Relaxed structures: Fm-3m Au(111) on Fm-3m SrCl2(111)

3 cells of Au(111) on 1 of SrCl2(111), with [11-2] along [10-1]; the film is strained by −2.2% and −2.2% in the plane and +3.0% along its normal. The learned potential PET-MAD placed the film on the substrate, for up to three pairs of terminations. DFT then relaxed up to 6 Å on each side of the interface, with the rest of the substrate held and the rest of the film rigid, and the same atoms of each slab alone.

The interface (Au15Cl10Sr5), relaxed in r2SCAN+rVV10:
30
Lattice="4.923 0 0 -2.4615 4.2634 0 0 0 44.8" pbc="T T F"
Cl 2.463 1.424 6.987
Sr -0.002 2.84 8.089
Cl 0.001 0.001 9.089
Cl -0.001 2.842 11.087
Sr 0 0 12.086
Cl 2.462 1.421 13.091
Cl 0 0 15.101
Sr 2.462 1.421 16.106
Cl 0 2.842 17.111
Cl 2.462 1.421 19.12
Sr 0 2.842 20.125
Cl 2.458 4.261 21.128
Cl -0.012 2.84 23.118
Sr 2.448 4.261 24.11
Cl 2.444 1.418 25.05
Au 1.992 1.331 27.932
Au -0.452 2.754 27.916
Au 2.006 4.174 27.906
Au 3.654 1.342 30.396
Au 1.196 2.762 30.399
Au -1.264 4.184 30.394
Au 0.396 1.368 32.815
Au 2.857 2.789 32.815
Au 0.396 4.21 32.815
Au 2.038 1.362 35.266
Au -0.423 2.783 35.266
Au 2.038 4.204 35.266
Au 3.681 1.363 37.78
Au 1.22 2.784 37.78
Au -1.242 4.205 37.78

The strained slab of Fm-3m Au(111) alone (Au15), relaxed in r2SCAN+rVV10:
15
Lattice="4.923 0 0 -2.4615 4.2634 0 0 0 23.04" pbc="T T F"
Au 1.995 1.308 6.607
Au -0.467 2.729 6.607
Au 1.995 4.151 6.607
Au 3.641 1.315 9.098
Au 1.179 2.736 9.098
Au -1.282 4.157 9.098
Au 0.367 1.327 11.521
Au 2.828 2.748 11.521
Au 0.367 4.169 11.521
Au 2.009 1.321 13.972
Au -0.452 2.742 13.972
Au 2.009 4.163 13.972
Au 3.652 1.321 16.486
Au 1.191 2.743 16.486
Au -1.271 4.164 16.486
